Relaxed point defects in C4H4O3N2 (P212121)

Each is one defect in a periodic cell, named by the atoms that it adds and removes. Nearby atoms may have rearranged, and its site needn't be the most stable one. Unless it was free, the lattice is the bulk crystal's, which may come from another functional.

H in place of one O atom (C32H33N16O23, charge -1), loosely relaxed in r2SCAN+rVV10:
104
Lattice="4.7802 -7.0091 0 -4.7802 -7.0091 0 0 0 -14.4794" pbc="T T T"
H -1.224 -9.452 -14.365
O 1.014 -4.052 -14.263
H -1.202 -2.32 -14.233
O 1.193 -11.064 -14.03
C 0.295 -4.421 -13.352
C -1.157 -9.484 -13.278
C 0.319 -11.554 -13.244
C -1.124 -2.359 -13.148
H -0.388 -8.783 -12.941
O 1.006 -6.739 -12.855
N -0.849 -10.826 -12.848
H -2.117 -9.2 -12.844
N -0.72 -3.697 -12.761
H -0.395 -1.623 -12.796
H 2.684 -9.159 -12.709
C 0.284 -5.783 -12.651
C 0.222 -12.757 -12.554
H -3.874 -6.581 -12.545
C -1.605 -11.564 -11.983
N 3.832 -5.726 -11.799
C -1.384 -4.467 -11.823
N -0.75 -5.69 -11.747
O 2.062 -4.24 -11.455
H 3.407 -6.498 -11.292
H -1.171 -6.462 -11.225
O -2.345 -4.14 -11.148
H 1.391 -10.059 -10.454
O -2.176 -7.74 -10.476
H 1.452 -3.088 -10.52
O 2.662 -7.802 -10.334
N 0.947 -9.288 -9.928
C -3.172 -8.09 -9.855
N 1.008 -2.316 -9.946
C 1.608 -8.087 -9.791
C -0.151 -9.334 -9.114
H 2.19 -5.661 -9.052
H -2.652 -5.645 -9.108
C -0.065 -2.4 -9.095
H 0.394 -12.281 -8.99
O -0.932 -10.249 -8.954
N -3.888 -7.305 -8.956
N 0.883 -7.268 -8.928
H 0.475 -5.217 -8.893
O -0.817 -3.335 -8.91
C -3.586 -5.922 -8.625
C 1.251 -5.909 -8.561
C -0.196 -7.954 -8.431
C -0.14 -1.02 -8.418
O 3.825 -7.645 -7.6
O -1.02 -7.548 -7.633
H 1.36 -5.854 -7.479
H -3.495 -5.834 -7.543
H -1.043 -11.678 -7.049
H -1.127 -4.659 -7.041
O 1.377 -9.907 -6.923
O 1.391 -2.981 -6.918
C -2.575 -9.57 -6.12
C 2.19 -9.521 -6.106
C -1.138 -11.615 -5.966
C -1.206 -4.599 -5.957
N -1.498 -10.253 -5.605
O -3.33 -7.275 -5.59
H -1.984 -5.277 -5.599
H 2.869 -5.296 -5.62
N -1.537 -3.23 -5.589
H -0.191 -11.859 -5.488
O 1.472 -7.224 -5.53
H -0.253 -4.857 -5.499
C -2.547 -8.191 -5.44
C 2.243 -8.155 -5.403
C -0.795 -9.443 -4.724
C -0.814 -2.441 -4.707
N -1.457 -8.241 -4.613
N 3.335 -8.233 -4.581
O 0.244 -9.731 -4.147
O 0.221 -2.753 -4.134
H -1.076 -7.476 -4.035
H 3.77 -7.474 -4.032
O -0.228 -13.272 -3.161
H 0.878 -4.02 -3.205
H 0.953 -10.945 -3.118
O -0.439 -6.268 -3.051
N 1.298 -4.795 -2.676
N 1.35 -11.703 -2.556
C 0.738 -12.925 -2.483
C 0.628 -5.986 -2.511
C 2.435 -4.737 -1.911
O -1.549 -10.834 -1.848
H 0.073 -8.409 -1.72
N 1.365 -6.786 -1.665
C -2.37 -4.591 -1.677
H 0.184 -1.331 -1.704
H 1.807 -8.832 -1.629
H -2.851 -8.713 -1.644
N -3.364 -6.678 -1.551
O -1.564 -3.681 -1.606
C -3.644 -8.07 -1.252
C 1.032 -8.148 -1.276
C 2.489 -6.115 -1.213
C -2.339 -5.947 -0.974
O 3.342 -6.553 -0.478
H -3.707 -8.201 -0.173
H 0.973 -8.203 -0.192
O -1.539 -6.37 -0.157

H in place of one N atom (C32H33N15O24, charge +2), loosely relaxed in r2SCAN+rVV10:
104
Lattice="4.7802 -7.0091 0 -4.7802 -7.0091 0 0 0 -14.4794" pbc="T T T"
H -1.23 -9.357 -14.306
O 0.984 -4.214 -14.292
O 1.097 -11.105 -13.966
C 0.16 -4.476 -13.453
C -1.042 -2.242 -13.456
C 0.191 -11.508 -13.265
C -1.224 -9.433 -13.219
H 2.712 -8.955 -13.234
N -0.81 -3.594 -12.952
H -0.328 -1.548 -13.01
N -0.923 -10.811 -12.854
H -2.204 -9.174 -12.818
H -0.471 -8.763 -12.801
C 0.077 -12.883 -12.577
O -3.889 -6.772 -12.587
O 0.638 -6.77 -12.641
C -0.04 -5.776 -12.645
C 3.068 -4.585 -12.034
C -1.526 -4.218 -12
N 3.671 -5.818 -11.881
N -1.134 -5.492 -11.823
H 3.187 -6.611 -11.454
O 2.017 -4.245 -11.496
H 2.424 -9.642 -11.255
O -2.44 -3.657 -11.293
H -1.571 -6.161 -11.169
O 2.388 -8.17 -10.63
H 1.566 -2.973 -10.458
O -2.039 -7.608 -10.203
N 1.163 -2.263 -9.828
C 1.659 -8.396 -9.657
C -3.068 -8.01 -9.683
H 2.114 -5.841 -9.59
H 0.345 -5.608 -9.543
H 1.45 -9.44 -9.392
C 0.019 -2.396 -9.092
C 1.207 -6.029 -9.023
O -0.741 -3.344 -9.026
H 0.339 -12.275 -8.906
N 1.047 -7.476 -8.872
N -3.893 -7.28 -8.822
H -2.683 -5.598 -8.796
C -3.673 -5.895 -8.449
C -0.161 -1.037 -8.401
O -0.627 -10.198 -8.143
H 1.281 -5.591 -8.026
C 0.126 -7.94 -7.946
C 0.18 -9.446 -7.705
O 3.697 -7.712 -7.673
O -0.761 -7.287 -7.45
H -3.733 -5.82 -7.363
H -1.127 -4.675 -7.058
O 1.277 -10.052 -6.979
H -1.325 -11.841 -6.736
O 1.27 -2.909 -6.748
C 2.138 -9.525 -6.145
C -1.3 -4.605 -5.985
C -2.696 -9.537 -5.929
C -1.423 -11.677 -5.662
O 1.401 -7.236 -5.706
H -2.113 -5.269 -5.673
N -1.661 -3.226 -5.664
C 2.169 -8.142 -5.495
N -1.662 -10.267 -5.393
O -3.325 -7.199 -5.449
H -0.393 -4.84 -5.43
C -2.577 -8.139 -5.286
H 2.507 -5.243 -5.291
H -0.515 -11.985 -5.144
C -0.922 -2.408 -4.704
C -0.847 -9.443 -4.615
N 3.236 -8.207 -4.642
N -1.456 -8.215 -4.496
O 0.259 -9.738 -4.176
H 3.65 -7.443 -4.071
O 0.05 -2.795 -4.112
H -0.995 -7.442 -3.98
H 0.936 -11.029 -3.18
O -0.193 -6.222 -3.157
H 1.102 -3.971 -3.158
O -0.223 -13.389 -3.121
N 1.387 -11.792 -2.665
N 1.522 -4.761 -2.671
C 0.842 -5.956 -2.556
C -3.979 -6.026 -2.548
C -2.294 -4.67 -1.851
C 2.616 -4.726 -1.843
H 0.325 -1.438 -1.751
O -1.364 -10.834 -1.709
H -2.705 -8.816 -1.711
H 0.161 -8.331 -1.749
N -3.216 -6.785 -1.674
N 1.531 -6.772 -1.674
O -1.543 -3.723 -1.74
H 1.867 -8.841 -1.582
C -3.494 -8.167 -1.321
C 1.115 -8.11 -1.274
C 2.613 -6.1 -1.145
C -2.194 -6.034 -1.143
O 3.393 -6.513 -0.31
O -1.385 -6.391 -0.309
H -3.525 -8.245 -0.236
H 0.999 -8.127 -0.191
H -0.92 -2.279 -0.055

H in place of one N atom (C32H33N15O24, charge -2), loosely relaxed in r2SCAN+rVV10:
104
Lattice="4.7802 -7.0091 0 -4.7802 -7.0091 0 0 0 -14.4794" pbc="T T T"
H -1.213 -2.403 -14.432
O 0.915 -11.034 -14.142
H -1.425 -9.41 -14.13
O 1.085 -4.106 -14.073
C 0.164 -11.485 -13.295
C 0.202 -4.493 -13.318
C -1.177 -2.407 -13.345
C -1.296 -9.468 -13.05
H -0.399 -1.728 -12.991
H 2.649 -9.11 -12.926
N -0.892 -3.759 -12.899
O -3.801 -6.753 -12.841
N -0.892 -10.82 -12.703
H -0.53 -8.756 -12.73
O 0.854 -6.779 -12.67
C 0.184 -12.859 -12.647
C 0.089 -5.825 -12.607
H -2.232 -9.24 -12.547
C -1.657 -4.496 -12.01
C -1.558 -11.656 -11.817
N 3.913 -5.838 -11.762
N -1.042 -5.714 -11.835
O -2.699 -4.147 -11.46
H 3.554 -6.674 -11.269
H -1.485 -6.467 -11.287
O 2.203 -4.392 -11.187
H 1.044 -9.75 -10.707
O 2.982 -8.175 -10.677
O -2.151 -7.729 -10.407
H 1.486 -3.084 -10.248
N 0.98 -9.015 -9.997
C 2.083 -8.269 -9.831
N 1.059 -2.293 -9.753
C -3.134 -8.06 -9.743
H 0.679 -6.361 -9.667
H -2.72 -5.552 -9.187
C -0.1 -9.029 -9.099
O -0.802 -10.044 -9.029
H 0.338 -12.249 -8.909
H 2.155 -7.768 -8.866
N -3.866 -7.255 -8.89
C -0.043 -2.338 -8.934
O -0.814 -3.275 -8.771
C 0.209 -6.43 -8.685
C -3.591 -5.858 -8.612
H -0.556 -5.655 -8.626
C -0.43 -7.758 -8.375
C -0.128 -0.953 -8.339
H 0.961 -6.195 -7.922
O 3.81 -7.507 -7.564
O -1.362 -7.793 -7.55
H -3.399 -5.734 -7.547
H -0.908 -11.494 -7.079
O 1.458 -9.878 -6.894
H -1.038 -4.619 -6.931
O 1.403 -2.979 -6.759
C 2.265 -9.466 -6.079
C -1.056 -11.558 -6.001
C -2.541 -9.553 -5.99
C -1.15 -4.549 -5.852
H 2.938 -5.272 -5.778
O 1.559 -7.158 -5.589
H -0.131 -11.856 -5.511
N -1.442 -10.244 -5.511
H -1.949 -5.213 -5.511
N -1.471 -3.173 -5.521
C 2.322 -8.096 -5.424
O -3.276 -7.269 -5.394
H -0.217 -4.82 -5.364
C -2.487 -8.192 -5.3
C -0.703 -9.453 -4.656
N 3.392 -8.168 -4.563
C -0.759 -2.38 -4.64
N -1.368 -8.26 -4.501
O 0.364 -9.732 -4.113
H -0.935 -7.485 -3.977
H 3.815 -7.395 -4.029
O 0.257 -2.69 -4.023
H 1.055 -10.947 -3.162
O -0.163 -6.25 -3.158
H 1.066 -3.955 -3.196
O -0.251 -13.207 -3.074
N 1.503 -4.729 -2.68
N 1.465 -11.724 -2.627
C 0.865 -5.938 -2.557
C -3.976 -5.912 -2.504
C -2.193 -4.674 -1.835
C 2.583 -4.646 -1.826
H 0.269 -1.34 -1.769
O -1.444 -10.7 -1.686
H 0.277 -8.33 -1.731
N 1.574 -6.711 -1.661
O -1.403 -3.743 -1.729
H -2.782 -8.752 -1.643
H 1.998 -8.761 -1.575
N -3.246 -6.712 -1.647
C -3.571 -8.082 -1.293
C 1.22 -8.062 -1.26
C -2.143 -6.025 -1.17
C 2.638 -5.99 -1.141
O -1.298 -6.464 -0.397
O 3.447 -6.4 -0.318
H -3.662 -8.154 -0.212
H 1.11 -8.088 -0.177

H in place of one N atom (C32H33N15O24, charge +1, atomic moments summing to 0.7 μB), loosely relaxed in r2SCAN+rVV10:
104
Lattice="4.7802 -7.0091 0 -4.7802 -7.0091 0 0 0 -14.4794" pbc="T T T"
H -1.23 -9.393 -14.274
O 0.975 -4.16 -14.276
O 1.086 -11.132 -13.933
C 0.145 -4.424 -13.444
C -1.07 -2.2 -13.436
C 0.181 -11.538 -13.233
C -1.233 -9.465 -13.187
H 2.678 -8.93 -13.224
H -0.372 -1.495 -12.985
N -0.816 -3.548 -12.934
N -0.929 -10.843 -12.816
H -2.218 -9.212 -12.797
H -0.489 -8.79 -12.76
O 0.616 -6.722 -12.655
O -3.878 -6.797 -12.556
C -0.054 -5.722 -12.633
C 0.082 -12.913 -12.541
C 3.062 -4.624 -12.003
C -1.524 -4.163 -11.964
N 3.671 -5.856 -11.857
N -1.137 -5.443 -11.801
O 2.013 -4.289 -11.464
H 3.195 -6.644 -11.408
O -2.441 -3.61 -11.271
H 2.43 -9.554 -11.149
H -1.541 -6.122 -11.129
O 2.351 -8.227 -10.59
H 1.689 -2.946 -10.454
O -1.889 -7.589 -10.248
N 1.289 -2.212 -9.856
C -2.926 -7.968 -9.719
C 1.671 -8.463 -9.566
H 2.09 -5.899 -9.495
H 0.314 -5.705 -9.458
H 1.506 -9.506 -9.286
C 0.115 -2.316 -9.162
O -0.657 -3.255 -9.128
H 0.513 -12.196 -8.981
N -3.748 -7.212 -8.896
C 1.182 -6.111 -8.937
N 1.064 -7.561 -8.783
H -2.514 -5.546 -8.828
C -3.518 -5.832 -8.515
C -0.058 -0.939 -8.498
O -0.615 -10.251 -8.185
C 0.111 -8.047 -7.86
H 1.246 -5.676 -7.938
O 3.784 -7.567 -7.829
C 0.198 -9.554 -7.62
O -0.815 -7.388 -7.451
H -3.605 -5.761 -7.431
H -1.06 -4.657 -7.066
O 1.177 -10.138 -6.864
O 1.288 -2.936 -6.878
H -1.32 -11.856 -6.741
C 2.13 -9.529 -6.12
C -2.732 -9.564 -6.009
C -1.263 -4.617 -5.995
C -1.472 -11.702 -5.672
O 1.363 -7.279 -5.699
H -2.065 -5.309 -5.729
O -3.388 -7.219 -5.585
N -1.625 -3.257 -5.621
C 2.148 -8.217 -5.526
N -1.731 -10.293 -5.411
C -2.661 -8.165 -5.367
H -0.361 -4.878 -5.443
H 2.454 -5.289 -5.345
H -0.58 -11.995 -5.119
N 3.251 -8.256 -4.687
C -0.892 -2.459 -4.741
C -0.973 -9.47 -4.581
N -1.587 -8.236 -4.515
H 3.655 -7.475 -4.162
O 0.138 -2.78 -4.148
O 0.081 -9.769 -4.042
H -1.13 -7.456 -4.022
H 0.947 -10.993 -3.169
H 1.001 -3.977 -3.216
O -0.215 -13.349 -3.117
O -0.272 -6.246 -3.132
N 1.436 -4.75 -2.691
N 1.399 -11.753 -2.643
C 0.773 -5.954 -2.568
C -3.978 -5.985 -2.544
C 2.538 -4.695 -1.877
H 0.176 -8.354 -1.79
C -2.286 -4.638 -1.827
H 0.34 -1.412 -1.801
O -1.459 -10.79 -1.725
H -2.696 -8.783 -1.725
N -3.215 -6.755 -1.671
N 1.496 -6.758 -1.692
O -1.538 -3.695 -1.68
H 1.887 -8.812 -1.588
C -3.493 -8.142 -1.34
C 1.11 -8.103 -1.293
C 2.562 -6.067 -1.173
C -2.201 -6.01 -1.131
H -3.547 -8.239 -0.257
O 3.358 -6.456 -0.336
O -1.395 -6.37 -0.291
H 0.974 -8.122 -0.212
H -0.934 -2.231 -0.034

H in place of one N atom (C32H33N15O24, charge -1, atomic moments summing to 0.6 μB), loosely relaxed in r2SCAN+rVV10:
104
Lattice="4.7802 -7.0091 0 -4.7802 -7.0091 0 0 0 -14.4794" pbc="T T T"
H -1.213 -2.386 -14.414
O 0.944 -11.047 -14.157
H -1.41 -9.402 -14.148
O 1.077 -4.097 -14.096
C 0.178 -11.487 -13.321
C 0.211 -4.467 -13.323
C -1.17 -2.387 -13.327
C -1.279 -9.473 -13.069
H -0.396 -1.701 -12.98
H 2.655 -9.1 -12.903
N -0.866 -3.737 -12.881
O -3.774 -6.757 -12.847
C 0.209 -12.87 -12.654
N -0.882 -10.832 -12.736
H -0.511 -8.768 -12.739
O 0.874 -6.762 -12.684
H -2.214 -9.251 -12.56
C 0.111 -5.819 -12.603
C -1.634 -4.483 -11.995
C -1.544 -11.671 -11.845
N 3.93 -5.854 -11.785
N -1.014 -5.704 -11.831
O -2.673 -4.138 -11.448
H 3.579 -6.68 -11.269
H -1.457 -6.456 -11.28
O 2.217 -4.404 -11.22
H 1.099 -9.757 -10.655
O 3.026 -8.17 -10.626
O -2.134 -7.724 -10.408
H 1.515 -3.088 -10.272
N 1.023 -9.01 -9.958
C 2.116 -8.244 -9.788
N 1.091 -2.303 -9.765
C -3.112 -8.064 -9.747
H 0.665 -6.358 -9.69
H -2.698 -5.553 -9.189
C -0.076 -9.014 -9.087
O -0.794 -10.013 -9.017
H 0.358 -12.253 -8.905
N -3.835 -7.258 -8.884
C -0.002 -2.351 -8.938
H 2.167 -7.715 -8.838
O -0.773 -3.283 -8.78
C 0.214 -6.412 -8.699
C -3.567 -5.858 -8.61
H -0.558 -5.645 -8.635
C -0.4 -7.742 -8.35
C -0.083 -0.962 -8.321
H 0.978 -6.155 -7.953
O -1.285 -7.787 -7.482
O 3.868 -7.536 -7.529
H -3.371 -5.733 -7.545
H -0.934 -11.502 -7.095
O 1.45 -9.886 -6.922
H -1.054 -4.633 -6.93
O 1.373 -2.966 -6.76
C 2.244 -9.486 -6.095
C -1.084 -11.566 -6.017
C -2.563 -9.556 -5.996
C -1.176 -4.564 -5.852
H 2.904 -5.274 -5.794
O 1.528 -7.17 -5.609
H -0.162 -11.865 -5.523
N -1.467 -10.25 -5.528
H -1.974 -5.232 -5.517
N -1.505 -3.189 -5.52
C 2.285 -8.103 -5.428
O -3.3 -7.27 -5.377
H -0.244 -4.829 -5.356
C -2.517 -8.192 -5.284
C -0.731 -9.454 -4.671
N 3.348 -8.172 -4.564
C -0.802 -2.387 -4.639
N -1.396 -8.261 -4.496
O 0.337 -9.74 -4.14
H -0.962 -7.492 -3.966
H 3.773 -7.4 -4.032
O 0.208 -2.695 -4.018
H 1.049 -10.954 -3.188
H 1.038 -3.951 -3.185
O -0.242 -13.222 -3.088
O -0.199 -6.244 -3.129
N 1.474 -4.722 -2.661
N 1.461 -11.724 -2.645
C -3.973 -5.919 -2.522
C 0.831 -5.932 -2.538
C -2.21 -4.658 -1.841
C 2.567 -4.645 -1.831
H 0.267 -1.342 -1.778
O -1.448 -10.715 -1.701
H 0.252 -8.335 -1.73
N -3.242 -6.719 -1.659
O -1.427 -3.731 -1.721
H -2.783 -8.76 -1.647
H 1.976 -8.764 -1.579
N 1.545 -6.715 -1.649
C -3.572 -8.087 -1.301
C 1.196 -8.071 -1.257
C -2.16 -6.022 -1.16
C 2.61 -6.003 -1.132
O -1.329 -6.434 -0.368
O 3.42 -6.404 -0.313
H -3.664 -8.154 -0.219
H 1.089 -8.107 -0.174

O in place of one C atom (C31H32N16O25, charge -2), loosely relaxed in r2SCAN+rVV10:
104
Lattice="4.7802 -7.0091 0 -4.7802 -7.0091 0 0 0 -14.4794" pbc="T T T"
O 0.996 -4.067 -14.294
H -1.404 -9.362 -14.212
H -1.259 -2.258 -14.206
O 1.023 -10.406 -14.106
O -2.809 -5.801 -13.803
O 0.554 -12.527 -13.472
C 0.322 -11.191 -13.478
C 0.275 -4.427 -13.386
C -1.241 -9.436 -13.137
C -1.083 -2.322 -13.135
H -0.479 -8.703 -12.857
N -0.806 -10.794 -12.797
O 0.98 -6.741 -12.84
N -0.73 -3.691 -12.793
H -0.282 -1.64 -12.836
C 0.262 -5.784 -12.659
H -2.167 -9.233 -12.61
H 2.79 -9.067 -12.601
C -1.418 -4.468 -11.875
C -1.476 -11.525 -11.749
N -0.754 -5.671 -11.736
O 2.091 -4.107 -11.494
H -1.21 -6.454 -11.262
O -2.428 -4.152 -11.27
N -0.822 -12.483 -11.186
H 3.306 -5.98 -10.587
H 1.584 -3.18 -10.614
H 1.215 -10.175 -10.389
O -2.097 -7.767 -10.412
O 2.557 -7.926 -10.329
N 1.084 -2.369 -9.977
C -3.124 -8.137 -9.856
N 0.824 -9.394 -9.842
C 1.524 -8.2 -9.758
C -0.007 -2.455 -9.16
H 0.405 -12.353 -9.089
H -2.639 -5.695 -9.094
C -0.242 -9.404 -8.989
N -3.868 -7.359 -8.965
H 0.523 -5.286 -9.012
O -0.755 -3.4 -8.991
N 0.828 -7.359 -8.876
H 2.22 -5.814 -8.916
O -1.03 -10.297 -8.754
C -3.593 -5.968 -8.648
C 1.212 -5.995 -8.549
C -0.121 -1.082 -8.462
C -0.241 -8.011 -8.34
O 3.827 -7.733 -7.644
H -3.552 -5.852 -7.565
O -1.038 -7.583 -7.522
H 1.189 -5.881 -7.466
H -1.008 -11.742 -6.97
H -1.074 -4.62 -7.025
O 1.385 -9.895 -6.885
O 1.355 -3.019 -6.841
C -2.591 -9.615 -6.061
C 2.204 -9.51 -6.075
C -1.169 -11.673 -5.895
C -1.209 -4.583 -5.945
N -1.517 -10.303 -5.552
H 2.799 -5.329 -5.597
H -2.023 -5.247 -5.644
N -1.528 -3.217 -5.559
O -3.3 -7.305 -5.545
O 1.5 -7.21 -5.519
H -0.266 -11.945 -5.352
C -2.531 -8.229 -5.385
C 2.269 -8.138 -5.374
H -0.299 -4.884 -5.434
C -0.785 -9.493 -4.69
C -0.798 -2.427 -4.68
N -1.439 -8.288 -4.562
N 3.359 -8.216 -4.554
O 0.268 -9.792 -4.147
O 0.237 -2.739 -4.112
H -1.023 -7.504 -4.015
H 3.803 -7.464 -3.97
O -0.314 -6.209 -3.319
H 0.956 -3.964 -3.2
O -0.233 -13.321 -3.132
H 0.963 -11.04 -3.048
C 0.693 -5.971 -2.66
N 1.364 -4.763 -2.708
N 1.323 -11.773 -2.439
C -4.059 -6.014 -2.382
C 2.46 -4.754 -1.886
H 1.759 -8.87 -1.772
H 0.03 -8.387 -1.845
N 1.385 -6.813 -1.826
O -1.518 -10.865 -1.74
H -2.868 -8.772 -1.572
C -2.398 -4.65 -1.575
O -1.576 -3.747 -1.576
H 0.157 -1.441 -1.637
N -3.422 -6.757 -1.475
C 1.006 -8.158 -1.43
C 2.461 -6.158 -1.251
C -3.679 -8.145 -1.189
C -2.353 -5.987 -0.763
O -1.214 -6.524 -0.592
O 3.24 -6.626 -0.456
H 0.949 -8.191 -0.346
H -3.737 -8.279 -0.11

O in place of one C atom (C31H32N16O25, charge +1, atomic moments summing to 0.8 μB), loosely relaxed in r2SCAN+rVV10:
104
Lattice="4.7802 -7.0091 0 -4.7802 -7.0091 0 0 0 -14.4794" pbc="T T T"
H -1.301 -2.54 -14.445
C -0.488 -11.544 -14.16
O 0.892 -4.135 -14.195
H -0.902 -9.015 -13.835
C 0.09 -4.541 -13.37
C -1.455 -2.578 -13.367
N -1.071 -10.97 -13.094
H 2.27 -9.488 -13.124
C -0.835 -9.526 -12.876
N -1.01 -3.877 -12.908
H -0.893 -1.787 -12.868
O 0.893 -6.793 -12.744
C 0.085 -5.893 -12.626
O 0.08 -13.241 -12.411
H 0.142 -9.366 -12.418
H -1.621 -9.172 -12.208
O -4.259 -7.418 -12.066
C 3.07 -4.714 -12.073
C -1.724 -4.661 -12.001
N -1.022 -5.837 -11.826
N 3.661 -5.875 -11.738
O -2.792 -4.366 -11.493
O 2.096 -4.291 -11.464
H -1.391 -6.586 -11.216
H 3.224 -6.637 -11.147
H 1.362 -10.153 -10.37
O 2.605 -7.866 -10.401
O -2.094 -7.827 -10.287
H 1.426 -3.109 -10.345
N 0.966 -9.376 -9.831
C 1.594 -8.155 -9.763
N 1.019 -2.34 -9.806
C -3.133 -8.129 -9.707
C -0.136 -9.417 -9.017
H -2.581 -5.694 -8.968
H 2.206 -5.723 -9.001
H 0.471 -5.283 -8.986
O -0.922 -3.291 -8.957
C -0.119 -2.386 -9.047
H 0.463 -12.283 -8.886
O -0.931 -10.323 -8.891
N -3.869 -7.32 -8.858
N 0.892 -7.335 -8.899
C 1.23 -5.955 -8.578
C -3.538 -5.944 -8.513
C -0.17 -8.026 -8.352
C -0.177 -0.999 -8.37
O 3.763 -7.592 -7.598
O -0.972 -7.605 -7.545
H 1.267 -5.855 -7.494
H -3.469 -5.862 -7.43
H -1.119 -11.684 -7.034
H -1.051 -4.657 -7.021
O 1.405 -9.993 -6.897
O 1.382 -2.937 -6.885
C 2.22 -9.553 -6.114
C -2.571 -9.538 -6.098
C -1.176 -11.616 -5.949
C -1.111 -4.581 -5.936
N -1.502 -10.243 -5.585
O 1.451 -7.256 -5.593
H -1.87 -5.273 -5.561
H 2.828 -5.282 -5.58
N -1.475 -3.215 -5.585
H -0.213 -11.875 -5.513
C 2.247 -8.159 -5.458
O -3.296 -7.235 -5.519
H -0.141 -4.81 -5.499
C -2.515 -8.157 -5.415
C -0.773 -9.448 -4.717
C -0.776 -2.385 -4.73
N -1.407 -8.229 -4.611
N 3.35 -8.187 -4.642
O 0.25 -9.751 -4.112
H -0.966 -7.458 -4.111
H 3.747 -7.401 -4.119
O 0.262 -2.645 -4.127
H 1.058 -11.074 -3.495
H 0.956 -3.847 -3.356
O 0.044 -6.351 -3.099
O -0.391 -13.189 -3
N -3.286 -4.838 -2.958
N 1.452 -4.544 -2.75
C -4.03 -5.944 -2.619
C 0.974 -5.807 -2.559
C -2.197 -4.722 -2.135
O -1.43 -3.787 -2.039
C 2.451 -4.262 -1.868
O -1.695 -10.25 -1.727
N -3.309 -6.708 -1.709
H 2.382 -8.442 -1.592
H 0.628 -8.143 -1.589
H 0.086 -1.24 -1.611
N 1.777 -6.435 -1.536
C -2.19 -6.025 -1.307
H -3.024 -8.708 -1.219
C 1.583 -7.833 -1.163
C -3.785 -7.94 -1.097
C 2.619 -5.546 -1.06
O -1.397 -6.365 -0.45
O 0.495 -11.255 -0.287
H 1.556 -7.9 -0.078
O 3.481 -5.752 -0.125
H -3.968 -7.778 -0.032

O in place of one C atom (C31H32N16O25, charge -1, atomic moments summing to 0.7 μB), loosely relaxed in r2SCAN+rVV10:
104
Lattice="4.7802 -7.0091 0 -4.7802 -7.0091 0 0 0 -14.4794" pbc="T T T"
H -1.484 -9.357 -14.237
O 1.056 -4.12 -14.17
H -1.229 -2.301 -14.206
O 1.048 -10.383 -14.061
O -2.872 -5.857 -13.765
O 0.501 -12.506 -13.452
C 0.33 -11.175 -13.494
C 0.259 -4.49 -13.333
C -1.329 -9.434 -13.164
C -1.074 -2.37 -13.132
H -0.589 -8.694 -12.854
N -0.841 -10.779 -12.84
N -0.76 -3.746 -12.78
H -0.252 -1.715 -12.826
O 0.96 -6.796 -12.74
H -2.264 -9.276 -12.635
H 2.797 -9.089 -12.612
C 0.212 -5.85 -12.61
C -1.465 -11.547 -11.89
C -1.482 -4.518 -11.883
N -0.829 -5.725 -11.725
N -0.798 -12.62 -11.384
O 2.226 -4.208 -11.372
H 3.376 -6.444 -11.304
O -2.505 -4.198 -11.299
H -1.289 -6.492 -11.227
H 1.327 -10.106 -10.425
O 2.624 -7.851 -10.368
O -2.172 -7.744 -10.385
H 1.431 -3.058 -10.43
N 0.914 -9.33 -9.886
N 0.979 -2.294 -9.897
C -3.186 -8.074 -9.786
C 1.586 -8.128 -9.79
C -0.171 -9.358 -9.055
C -0.111 -2.377 -9.071
H 0.402 -12.273 -8.984
H -2.642 -5.654 -9.002
H 2.246 -5.737 -8.993
H 0.534 -5.236 -9
O -0.963 -10.261 -8.881
N -3.907 -7.295 -8.895
N 0.882 -7.3 -8.919
O -0.869 -3.312 -8.926
C -3.605 -5.911 -8.565
C 1.259 -5.936 -8.579
C -0.19 -7.97 -8.387
C -0.181 -0.999 -8.383
O 3.774 -7.624 -7.578
O -0.999 -7.549 -7.583
H -3.564 -5.813 -7.481
H 1.277 -5.84 -7.495
H -1.001 -11.72 -6.989
H -1.06 -4.636 -7.025
O 1.378 -9.895 -6.888
O 1.388 -2.966 -6.897
C -2.573 -9.583 -6.088
C 2.197 -9.515 -6.074
C -1.177 -11.658 -5.916
C -1.198 -4.587 -5.946
N -1.519 -10.288 -5.568
O -3.283 -7.277 -5.564
H -2.007 -5.254 -5.64
H 2.782 -5.311 -5.635
N -1.525 -3.219 -5.572
O 1.479 -7.221 -5.503
H -0.282 -11.939 -5.363
C -2.518 -8.204 -5.402
C 2.254 -8.145 -5.366
H -0.284 -4.874 -5.432
C -0.79 -9.491 -4.688
C -0.796 -2.429 -4.69
N -1.432 -8.276 -4.571
N 3.352 -8.222 -4.554
O 0.244 -9.811 -4.125
O 0.242 -2.745 -4.129
H -1.02 -7.5 -4.018
H 3.791 -7.469 -3.982
O -0.307 -6.186 -3.271
H 0.996 -3.947 -3.177
O -0.219 -13.304 -3.112
H 1.006 -11.033 -2.996
N 1.392 -4.747 -2.673
C 0.715 -5.954 -2.639
N 1.36 -11.781 -2.399
C -4.033 -6.021 -2.38
H 0.063 -8.386 -1.864
H 1.791 -8.861 -1.771
N 1.412 -6.807 -1.812
C 2.485 -4.752 -1.849
O -1.494 -10.867 -1.667
H 0.151 -1.443 -1.703
H -2.886 -8.832 -1.622
N -3.382 -6.801 -1.503
C -2.35 -4.708 -1.548
O -1.521 -3.817 -1.492
C 1.031 -8.154 -1.432
C -3.681 -8.186 -1.236
C 2.478 -6.16 -1.224
C -2.333 -6.065 -0.778
O -1.23 -6.613 -0.495
O 3.241 -6.625 -0.408
H 0.961 -8.195 -0.349
H -3.759 -8.334 -0.16
